Relaxed structures from a DFT study of these cases:
- the reaction Ti(hfac)3* + F* + Hhfac(g) → Ti(hfac)4* + HF(g) at a top Ti atom (originally bonded to 4 O and 2 F) on fluorinated anatase TiO2(101), with 10.3 F per nm²
- the reaction Ti(hfac)4* → Ti vacancy + Ti(hfac)4(g) at a top Ti atom (originally bonded to 4 O and 2 F) on fluorinated anatase TiO2(101), with 10.3 F per nm²
- the reaction Ti* + 4 F* → Ti vacancy + TiF4(g) at a top Ti atom (originally bonded to 4 O and 2 F) on fluorinated anatase TiO2(101), with 10.3 F per nm²
- the reaction Ti* + 4 F* + 4 Hhfac(g) → Ti vacancy + Ti(hfac)4(g) + 4 HF(g) at a top Ti atom (originally bonded to 4 O and 2 F) on fluorinated anatase TiO2(101), with 10.3 F per nm²
- a top Ti atom (originally bonded to 4 O and 2 F) carrying 3 hfac (the surface has 3 F fewer) on fluorinated anatase TiO2(101), with 10.3 F per nm²
- a top Ti atom (originally bonded to 4 O and 2 F) carrying 4 hfac (the surface has 4 F fewer) on fluorinated anatase TiO2(101), with 10.3 F per nm²

They can include metastable forms and reference structures, such as a clean host or a free molecule. Learned potentials proposed many of the starting structures, and made any amorphous part.

A slab (C20F44H4O92Ti48), relaxed in r2SCAN+rVV10 with the first 42 atoms held:
208
Lattice="11.3252 0 0 0 10.2475 0 0 0 35" pbc="T T F"
F 3.767 3.546 6.002
F 7.538 3.544 6.002
F 11.314 3.545 6
F 1.879 8.669 6.002
F 5.65 8.667 6.001
F 9.429 8.669 6.001
F 3.764 1.224 7.089
F 7.542 1.224 7.09
F 11.317 1.224 7.089
F 1.877 6.347 7.089
F 5.652 6.347 7.089
F 9.429 6.348 7.089
Ti 3.766 3.128 7.697
Ti 7.542 3.128 7.697
Ti 11.317 3.127 7.695
Ti 1.878 8.25 7.697
Ti 5.652 8.25 7.697
Ti 9.428 8.251 7.696
O 1.878 3.411 7.979
O 5.653 3.412 7.981
O 9.428 3.411 7.98
O 3.765 8.535 7.982
O 7.541 8.535 7.98
O 11.316 8.536 7.98
O 3.765 4.921 8.495
O 7.541 4.921 8.493
O 11.316 4.92 8.493
O 1.878 10.044 8.495
O 5.653 10.044 8.493
O 9.428 10.045 8.494
Ti 3.766 0.142 8.724
Ti 7.541 0.141 8.724
Ti 11.317 0.142 8.724
Ti 1.879 5.265 8.725
Ti 5.654 5.265 8.725
Ti 9.43 5.266 8.725
O 3.767 1.957 9.402
O 7.542 1.957 9.403
O 11.316 1.958 9.403
O 1.879 7.081 9.402
O 5.655 7.081 9.403
O 9.43 7.081 9.403
O 1.876 4.923 10.565
O 5.656 4.926 10.568
O 9.427 4.923 10.57
O 3.769 10.049 10.566
O 7.541 10.049 10.568
O 11.313 10.049 10.564
Ti 3.772 1.686 11.266
Ti 7.542 1.678 11.266
Ti 11.309 1.699 11.268
Ti 1.883 6.796 11.269
Ti 5.661 6.79 11.267
Ti 9.42 6.79 11.273
O 1.879 2.029 11.458
O 5.654 2.026 11.466
O 9.428 2.029 11.465
O 3.769 7.148 11.462
O 7.542 7.149 11.467
O 11.316 7.148 11.461
O 3.768 3.505 12.029
O 7.543 3.505 12.038
O 11.313 3.507 12.033
O 1.88 8.626 12.021
O 5.656 8.627 12.031
O 9.428 8.626 12.029
Ti 1.882 3.855 12.215
Ti 5.657 3.858 12.242
Ti 9.422 3.87 12.236
Ti 3.772 8.979 12.199
Ti 7.54 8.987 12.232
Ti 11.314 8.982 12.172
O 3.761 0.585 12.904
O 7.542 0.593 12.905
O 11.321 0.592 12.898
O 1.885 5.705 12.904
O 5.661 5.71 12.911
O 9.422 5.705 12.916
O 1.877 3.54 14.085
O 5.653 3.555 14.101
O 9.428 3.552 14.112
O 3.772 8.67 14.084
O 7.541 8.694 14.108
O 11.315 8.679 14.065
Ti 3.779 0.301 14.771
Ti 7.54 0.298 14.782
Ti 11.305 0.326 14.762
Ti 1.89 5.386 14.783
Ti 5.674 5.383 14.794
Ti 9.403 5.38 14.821
O 1.879 0.629 14.981
O 5.655 0.644 14.965
O 9.428 0.651 14.963
O 3.777 5.76 14.957
O 7.54 5.777 14.968
O 11.314 5.751 14.954
O 3.765 2.112 15.534
O 11.317 2.121 15.53
O 1.88 7.233 15.508
O 9.428 7.239 15.538
O 7.544 2.122 15.561
O 5.656 7.238 15.568
Ti 11.312 7.584 15.602
Ti 1.886 2.457 15.738
Ti 3.777 7.581 15.678
Ti 5.656 2.458 15.814
Ti 9.418 2.481 15.783
Ti 7.541 7.608 15.776
O 1.914 4.328 16.413
O 5.69 4.335 16.44
O 3.793 9.445 16.42
O 11.294 9.448 16.402
O 9.387 4.334 16.468
O 7.534 9.506 16.454
O 0.001 7.252 17.534
O 5.624 2.118 17.614
O 9.465 2.074 17.611
O 1.874 2.154 17.607
O 3.726 7.268 17.595
O 7.564 7.358 17.624
Ti 3.787 9.142 18.246
Ti 11.311 9.185 18.218
Ti 1.89 4.015 18.278
Ti 5.763 4.137 18.324
Ti 7.537 9.019 18.255
Ti 9.335 4.152 18.396
O 0.04 4.367 18.374
O 1.886 9.465 18.441
O 7.553 4.011 18.542
O 3.738 4.386 18.456
O 5.665 9.504 18.493
O 9.408 9.455 18.505
O -0.001 0.683 19.003
O 3.758 0.692 19.047
O 5.596 5.823 19.044
Ti 0.008 6.192 19.017
O 7.559 0.802 19.158
Ti 1.896 1.004 19.244
Ti 9.383 1.063 19.17
O 1.858 5.784 19.211
O 9.567 5.763 19.223
Ti 3.839 6.166 19.17
Ti 5.672 1.053 19.269
F 0.053 8.027 19.839
F 1.939 2.898 19.904
F 5.491 2.949 19.892
F 9.573 2.879 19.908
F 3.78 8.037 19.885
F 7.338 8.486 20.285
F 1.815 0.56 20.967
F 5.608 0.708 21.03
O 9.634 0.392 21.105
O 3.809 5.696 21.186
F 0.097 6.094 21.52
O 6.832 6.144 21.491
F 0.06 2.437 21.733
F 8.978 4.662 21.726
O 9.283 7.788 21.824
C 10.458 0.264 22.042
C 4.169 4.801 21.971
C 6.652 4.979 21.981
F 7.755 2.897 22.057
Ti 7.398 7.874 22.081
C 5.467 4.355 22.268
C 10.409 8.06 22.347
O 5.528 8.469 22.336
F 2.93 8.634 22.28
C 7.914 4.192 22.36
F 1.852 4.429 22.375
F 3.177 2.716 22.475
C 10.945 9.308 22.578
C 10.977 1.583 22.665
C 3.062 4.026 22.725
C 11.195 6.784 22.697
H 5.537 3.401 22.775
F 1.045 7.026 23.249
C 5.02 9.187 23.239
H 0.485 9.366 23.218
O 7.811 9.557 23.164
F 9.96 2.164 23.325
C 3.49 9.219 23.322
F 3.064 0.233 23.411
F 0.641 1.392 23.538
F 10.512 5.955 23.469
F 8.138 4.289 23.682
O 7.435 7.106 23.823
F 3.202 4.203 24.051
C 7.089 10.067 24.065
C 5.714 9.928 24.183
F 4.936 6.565 24.387
F 3.087 8.584 24.441
F 7.57 1.984 24.89
H 5.178 0.203 24.961
O 9.943 8.009 25.033
C 7.786 0.685 25.13
C 7.174 6.951 25.077
F 9.093 0.463 25.175
C 5.811 6.307 25.371
F 5.933 4.973 25.46
C 9.315 7.761 26.041
C 7.977 7.232 26.138
F 7.273 0.404 26.34
F 5.283 6.747 26.516
H 7.577 7.046 27.125
F 11.205 8.527 27.276
C 9.98 8.04 27.415
F 10.05 6.909 28.142
F 9.246 8.926 28.115

A slab (C20F44H4O92Ti48), relaxed in r2SCAN+rVV10 with the first 42 atoms held:
208
Lattice="11.3252 0 0 0 10.2475 0 0 0 35" pbc="T T F"
F 3.767 3.546 6.002
F 7.538 3.544 6.002
F 11.314 3.545 6
F 1.879 8.669 6.002
F 5.65 8.667 6.001
F 9.429 8.669 6.001
F 3.764 1.224 7.089
F 7.542 1.224 7.09
F 11.317 1.224 7.089
F 1.877 6.347 7.089
F 5.652 6.347 7.089
F 9.429 6.348 7.089
Ti 3.766 3.128 7.697
Ti 7.542 3.128 7.697
Ti 11.317 3.127 7.695
Ti 1.878 8.25 7.697
Ti 5.652 8.25 7.697
Ti 9.428 8.251 7.696
O 1.878 3.411 7.979
O 5.653 3.412 7.981
O 9.428 3.411 7.98
O 3.765 8.535 7.982
O 7.541 8.535 7.98
O 11.316 8.536 7.98
O 3.765 4.921 8.495
O 7.541 4.921 8.493
O 11.316 4.92 8.493
O 1.878 10.044 8.495
O 5.653 10.044 8.493
O 9.428 10.045 8.494
Ti 3.766 0.142 8.724
Ti 7.541 0.141 8.724
Ti 11.317 0.142 8.724
Ti 1.879 5.265 8.725
Ti 5.654 5.265 8.725
Ti 9.43 5.266 8.725
O 3.767 1.957 9.402
O 7.542 1.957 9.403
O 11.316 1.958 9.403
O 1.879 7.081 9.402
O 5.655 7.081 9.403
O 9.43 7.081 9.403
O 1.877 4.923 10.562
O 5.657 4.926 10.567
O 9.424 4.924 10.568
O 3.771 10.047 10.568
O 7.539 10.046 10.572
O 11.312 10.049 10.563
Ti 3.773 1.684 11.266
Ti 7.541 1.666 11.274
Ti 11.308 1.699 11.266
Ti 1.884 6.802 11.268
Ti 5.666 6.792 11.267
Ti 9.412 6.794 11.273
O 1.88 2.026 11.457
O 5.655 2.021 11.468
O 9.426 2.024 11.465
O 3.77 7.152 11.461
O 7.54 7.152 11.467
O 11.314 7.152 11.46
O 3.769 3.504 12.023
O 7.542 3.502 12.034
O 11.312 3.507 12.022
O 1.881 8.627 12.025
O 5.657 8.628 12.042
O 9.424 8.627 12.037
Ti 1.882 3.853 12.201
Ti 5.659 3.857 12.237
Ti 9.419 3.868 12.225
Ti 3.774 8.98 12.201
Ti 7.539 9.001 12.247
Ti 11.312 8.98 12.169
O 3.765 0.584 12.909
O 7.542 0.585 12.921
O 11.318 0.595 12.898
O 1.887 5.706 12.896
O 5.661 5.709 12.907
O 9.419 5.703 12.91
O 1.874 3.537 14.07
O 9.426 3.546 14.102
O 5.655 3.554 14.098
O 3.773 8.671 14.095
O 7.535 8.686 14.127
O 11.315 8.681 14.06
Ti 3.783 0.296 14.775
Ti 7.538 0.262 14.832
Ti 11.303 0.328 14.757
Ti 1.893 5.396 14.772
Ti 5.678 5.388 14.788
Ti 9.39 5.384 14.811
O 11.312 5.75 14.943
O 3.78 5.775 14.943
O 1.881 0.625 14.981
O 5.656 0.635 14.975
O 9.424 0.641 14.973
O 7.535 5.779 14.961
O 3.769 2.112 15.524
O 11.315 2.122 15.529
O 1.88 7.232 15.509
O 9.422 7.237 15.53
O 7.54 2.116 15.557
O 5.657 7.232 15.596
Ti 11.307 7.575 15.586
Ti 1.889 2.461 15.707
Ti 3.78 7.581 15.685
Ti 5.659 2.459 15.804
Ti 9.409 2.483 15.761
Ti 7.539 7.619 15.806
O 1.943 4.329 16.384
O 5.684 4.333 16.431
O 9.365 4.332 16.449
O 3.813 9.449 16.441
O 11.292 9.449 16.392
O 7.524 9.476 16.502
O 11.302 7.253 17.507
O 5.633 2.111 17.615
O 9.434 2.078 17.603
O 1.889 2.162 17.589
O 3.713 7.269 17.606
O 7.586 7.316 17.649
Ti 1.893 4.032 18.25
Ti 11.306 9.185 18.198
Ti 5.762 4.167 18.315
O 0.038 4.397 18.255
Ti 3.787 9.147 18.264
Ti 9.33 4.144 18.377
O 3.736 4.405 18.437
Ti 7.543 8.931 18.374
O 1.883 9.479 18.441
O 7.553 4.025 18.533
O 9.407 9.445 18.535
O 5.674 9.472 18.581
O 11.309 0.689 18.957
O 5.596 5.844 19.042
Ti 0.003 6.163 18.97
O 3.753 0.693 19.063
O 7.559 0.785 19.203
Ti 1.882 1.03 19.199
Ti 9.378 1.069 19.157
O 1.847 5.764 19.236
Ti 3.832 6.172 19.172
Ti 5.678 1.074 19.256
O 9.586 5.721 19.271
F 0.1 7.999 19.793
F 1.842 2.944 19.861
F 9.625 2.904 19.876
F 5.474 3.007 19.862
F 3.723 8.022 19.897
F 7.514 8.253 20.292
F 1.699 0.715 20.947
F 5.585 0.901 21.042
O 9.659 0.565 21.143
O 3.901 5.726 21.2
O 7.05 5.994 21.571
F 11.294 6.024 21.574
O 9.526 7.948 21.637
F 7.691 2.681 21.889
F 11.276 2.713 21.904
F 1.574 7.464 21.874
F 3.56 9.557 21.899
C 10.533 0.444 22.036
F 9.059 4.358 21.993
C 4.224 4.831 21.997
C 6.738 4.846 22.032
C 10.665 8.25 22.104
F 3.057 2.807 22.198
Ti 7.696 7.674 22.244
O 6.084 8.84 22.195
C 5.499 4.335 22.318
C 0.359 7.113 22.285
C 7.893 3.9 22.399
F 1.906 4.619 22.489
C 11.107 9.497 22.476
C 10.996 1.731 22.745
C 3.083 4.048 22.688
H 5.498 3.368 22.807
H 0.71 9.566 23.025
C 5.608 9.587 23.089
C 4.086 9.751 23.083
F 0.722 1.538 23.546
F 9.963 2.121 23.525
F 3.718 0.696 23.562
O 8.91 6.503 23.57
F 0.46 6.772 23.569
O 8.306 9.046 23.598
F 7.921 3.758 23.751
O 6.38 7.114 23.807
F 3.582 8.813 23.92
F 3.294 3.96 24.014
C 6.309 10.168 24.143
C 7.644 9.856 24.309
F 10.636 4.656 24.442
H 5.809 0.59 24.826
C 8.802 6.146 24.768
C 6.53 6.763 25.008
F 4.196 6.375 25.128
F 9.71 0.042 25.401
C 9.976 5.339 25.366
C 8.396 0.196 25.513
C 7.709 6.359 25.604
F 8.119 1.492 25.68
C 5.241 6.781 25.844
F 10.825 6.178 25.984
F 9.531 4.47 26.287
F 5.007 8.036 26.267
H 7.724 6.026 26.628
F 7.993 9.791 26.623
F 5.339 6.001 26.927

A slab (C20F44H4O92Ti48), relaxed in r2SCAN+rVV10 with the first 42 atoms held:
208
Lattice="11.3252 0 0 0 10.2475 0 0 0 35" pbc="T T F"
F 3.767 3.546 6.002
F 7.538 3.544 6.002
F 11.314 3.545 6
F 1.879 8.669 6.002
F 5.65 8.667 6.001
F 9.429 8.669 6.001
F 3.764 1.224 7.089
F 7.542 1.224 7.09
F 11.317 1.224 7.089
F 1.877 6.347 7.089
F 5.652 6.347 7.089
F 9.429 6.348 7.089
Ti 3.766 3.128 7.697
Ti 7.542 3.128 7.697
Ti 11.317 3.127 7.695
Ti 1.878 8.25 7.697
Ti 5.652 8.25 7.697
Ti 9.428 8.251 7.696
O 1.878 3.411 7.979
O 5.653 3.412 7.981
O 9.428 3.411 7.98
O 3.765 8.535 7.982
O 7.541 8.535 7.98
O 11.316 8.536 7.98
O 3.765 4.921 8.495
O 7.541 4.921 8.493
O 11.316 4.92 8.493
O 1.878 10.044 8.495
O 5.653 10.044 8.493
O 9.428 10.045 8.494
Ti 3.766 0.142 8.724
Ti 7.541 0.141 8.724
Ti 11.317 0.142 8.724
Ti 1.879 5.265 8.725
Ti 5.654 5.265 8.725
Ti 9.43 5.266 8.725
O 3.767 1.957 9.402
O 7.542 1.957 9.403
O 11.316 1.958 9.403
O 1.879 7.081 9.402
O 5.655 7.081 9.403
O 9.43 7.081 9.403
O 1.877 4.923 10.561
O 5.657 4.926 10.567
O 9.424 4.923 10.567
O 3.771 10.047 10.568
O 7.539 10.047 10.572
O 11.312 10.049 10.563
Ti 3.774 1.684 11.267
Ti 7.541 1.666 11.274
Ti 11.308 1.699 11.267
Ti 1.884 6.802 11.268
Ti 5.666 6.793 11.267
Ti 9.412 6.795 11.274
O 1.88 2.026 11.457
O 5.655 2.022 11.468
O 9.426 2.025 11.465
O 3.77 7.152 11.461
O 7.541 7.152 11.467
O 11.314 7.153 11.46
O 3.769 3.504 12.023
O 7.542 3.502 12.034
O 11.312 3.508 12.022
O 1.881 8.627 12.024
O 5.657 8.628 12.042
O 9.424 8.627 12.037
Ti 1.883 3.853 12.201
Ti 5.659 3.858 12.237
Ti 9.419 3.867 12.223
Ti 3.774 8.98 12.201
Ti 7.539 9.001 12.249
Ti 11.312 8.981 12.169
O 3.765 0.584 12.909
O 7.542 0.585 12.921
O 11.318 0.596 12.897
O 1.887 5.705 12.895
O 5.661 5.709 12.907
O 9.419 5.704 12.909
O 1.874 3.537 14.069
O 9.426 3.547 14.102
O 5.655 3.554 14.098
O 3.773 8.67 14.095
O 7.535 8.686 14.126
O 11.315 8.682 14.059
Ti 3.784 0.296 14.776
Ti 7.538 0.262 14.834
Ti 11.303 0.328 14.758
Ti 1.893 5.396 14.772
Ti 5.678 5.389 14.789
Ti 9.39 5.384 14.81
O 11.312 5.75 14.943
O 3.781 5.774 14.943
O 1.881 0.626 14.98
O 5.657 0.635 14.975
O 9.425 0.642 14.972
O 7.536 5.78 14.96
O 3.77 2.113 15.525
O 11.316 2.123 15.529
O 1.881 7.232 15.508
O 9.422 7.238 15.53
O 7.54 2.116 15.556
O 5.657 7.232 15.596
Ti 11.306 7.575 15.586
Ti 1.889 2.462 15.706
Ti 3.78 7.582 15.684
Ti 5.66 2.461 15.803
Ti 9.41 2.484 15.761
Ti 7.54 7.619 15.807
O 1.943 4.329 16.383
O 5.686 4.333 16.431
O 9.363 4.333 16.448
O 3.812 9.449 16.44
O 11.293 9.449 16.392
O 7.525 9.476 16.502
O 11.303 7.253 17.506
O 5.634 2.111 17.614
O 9.434 2.078 17.602
O 1.889 2.163 17.589
O 3.713 7.269 17.606
O 7.586 7.316 17.649
Ti 1.893 4.031 18.25
Ti 11.307 9.185 18.199
Ti 5.762 4.166 18.316
O 0.039 4.397 18.251
Ti 3.787 9.147 18.265
Ti 9.33 4.145 18.377
O 3.736 4.407 18.432
Ti 7.544 8.932 18.377
O 1.883 9.478 18.441
O 7.553 4.025 18.535
O 9.409 9.445 18.534
O 5.675 9.472 18.579
O 11.311 0.689 18.957
O 5.595 5.842 19.046
Ti 0.004 6.162 18.968
O 3.753 0.693 19.061
O 7.56 0.783 19.2
Ti 1.882 1.031 19.199
Ti 9.379 1.07 19.157
O 1.847 5.763 19.238
Ti 3.831 6.172 19.172
Ti 5.679 1.073 19.254
O 9.588 5.72 19.272
F 0.102 7.996 19.793
F 1.846 2.945 19.861
F 9.628 2.905 19.874
F 5.471 3.006 19.86
F 3.725 8.023 19.897
F 7.515 8.255 20.289
F 1.704 0.717 20.948
F 5.586 0.899 21.04
O 9.66 0.573 21.142
O 3.891 5.728 21.2
O 7.046 6.002 21.572
F 11.291 6.03 21.593
O 9.527 7.961 21.634
F 7.684 2.685 21.882
F 11.278 2.723 21.905
F 1.573 7.471 21.876
F 3.564 9.554 21.901
C 10.533 0.455 22.035
F 9.054 4.361 21.981
C 4.218 4.836 21.998
C 6.733 4.851 22.026
C 10.666 8.261 22.104
F 3.045 2.817 22.216
Ti 7.702 7.677 22.247
O 6.089 8.84 22.198
C 5.495 4.339 22.311
C 0.358 7.124 22.292
C 7.888 3.905 22.391
F 1.905 4.635 22.517
C 11.108 9.509 22.475
C 10.993 1.742 22.744
C 3.082 4.059 22.704
H 5.495 3.371 22.799
H 0.709 9.577 23.028
C 5.613 9.59 23.09
C 4.09 9.749 23.085
F 9.956 2.131 23.52
F 3.719 0.694 23.564
F 0.716 1.549 23.55
O 8.919 6.502 23.56
F 0.463 6.798 23.58
O 8.311 9.049 23.601
F 7.92 3.765 23.743
O 6.394 7.119 23.817
F 3.59 8.81 23.923
F 3.307 3.973 24.027
C 6.315 10.177 24.139
C 7.649 9.863 24.308
F 10.654 4.659 24.408
H 5.815 0.601 24.82
C 8.819 6.143 24.758
C 6.554 6.772 25.019
F 4.223 6.379 25.166
C 9.99 5.321 25.343
F 9.715 0.056 25.398
C 8.4 0.205 25.511
C 7.736 6.363 25.604
F 8.119 1.5 25.68
C 5.272 6.801 25.866
F 10.836 6.142 25.987
F 9.536 4.431 26.239
F 5.037 8.063 26.269
H 7.76 6.033 26.629
F 8.001 9.797 26.62
F 5.383 6.04 26.962

A molecule (C20F24H4O8Ti), relaxed in r2SCAN+rVV10:
57
C20F24H4O8Ti
Ti 0.004 0.007 0.006
O -2.016 -0.364 -0.685
C -2.777 -1.334 -0.5
C -4.088 -1.246 -1.298
F -4.701 -0.084 -1.072
F -3.808 -1.326 -2.609
F -4.936 -2.237 -0.996
C -2.535 -2.452 0.307
C -1.364 -2.505 1.033
C -1.073 -3.703 1.944
F 0.044 -4.319 1.538
F -2.068 -4.597 1.937
F -0.888 -3.291 3.202
O -0.441 -1.638 1.061
H -3.264 -3.241 0.384
O -1.257 1.274 0.909
C -1.16 2.439 1.395
C -2.437 2.879 2.121
F -3.48 2.836 1.287
F -2.685 2.052 3.143
F -2.34 4.123 2.605
C -0.077 3.29 1.322
C 1.081 2.866 0.661
C 2.293 3.809 0.583
F 3.311 3.276 1.277
F 2.033 5.018 1.093
F 2.686 3.963 -0.683
O 1.281 1.759 0.123
H -0.127 4.273 1.758
O 0.731 0.232 2.039
C 1.869 0.048 2.511
C 1.975 0.404 4.003
F 1.773 1.723 4.155
F 1.046 -0.244 4.708
F 3.175 0.109 4.516
C 3.007 -0.4 1.83
C 2.911 -0.708 0.489
C 4.148 -1.185 -0.281
F 3.921 -2.387 -0.819
F 5.228 -1.274 0.503
F 4.422 -0.329 -1.273
O 1.878 -0.654 -0.24
H 3.944 -0.511 2.348
O 0.023 -1.6 -1.451
C -0.184 -1.59 -2.68
C -0.199 -2.991 -3.312
F -0.322 -2.949 -4.643
F -1.242 -3.681 -2.821
F 0.917 -3.654 -3.012
C -0.422 -0.469 -3.484
C -0.38 0.783 -2.907
C -0.614 2.035 -3.759
F -0.824 1.738 -5.046
F 0.444 2.848 -3.684
F -1.684 2.698 -3.304
O -0.148 1.058 -1.693
H -0.603 -0.579 -4.539

A molecule (C20F24H4O8Ti), relaxed in r2SCAN+rVV10:
57
C20F24H4O8Ti
Ti -0.012 0 0.008
O 0.967 0.381 1.714
C 0.622 0.679 2.895
C 1.811 0.713 3.862
F 2.375 -0.499 3.929
F 2.733 1.579 3.431
F 1.447 1.072 5.099
C -0.649 0.962 3.35
C -1.724 0.91 2.456
C -3.144 1.203 2.966
F -3.737 2.122 2.205
F -3.154 1.633 4.233
F -3.872 0.075 2.906
O -1.685 0.609 1.247
H -0.811 1.228 4.381
O 0.216 0.178 -2.141
C 0.279 1.184 -2.874
C 0.588 0.854 -4.344
F 1.825 0.337 -4.425
F 0.54 1.936 -5.129
F -0.273 -0.047 -4.815
C 0.131 2.521 -2.484
C -0.172 2.798 -1.168
C -0.365 4.246 -0.707
F -0.219 5.119 -1.71
F 0.534 4.543 0.239
F -1.586 4.406 -0.186
O -0.336 1.963 -0.229
H 0.22 3.316 -3.205
O -0.518 -1.611 1.37
C -1.496 -2.385 1.373
C -1.498 -3.358 2.564
F -0.375 -4.079 2.576
F -1.561 -2.659 3.708
F -2.537 -4.199 2.535
C -2.545 -2.427 0.449
C -2.538 -1.554 -0.619
C -3.688 -1.571 -1.633
F -4.304 -0.382 -1.639
F -4.598 -2.51 -1.351
F -3.216 -1.802 -2.863
O -1.658 -0.69 -0.9
H -3.346 -3.137 0.565
O 1.942 0.823 -0.443
C 2.945 0.304 -0.97
C 4.088 1.3 -1.226
F 3.688 2.198 -2.141
F 4.402 1.954 -0.108
F 5.191 0.702 -1.689
C 3.097 -1.034 -1.354
C 2.072 -1.918 -1.094
C 2.209 -3.395 -1.479
F 2.068 -4.169 -0.398
F 3.396 -3.664 -2.035
F 1.253 -3.725 -2.355
O 0.966 -1.663 -0.533
H 4.01 -1.372 -1.815
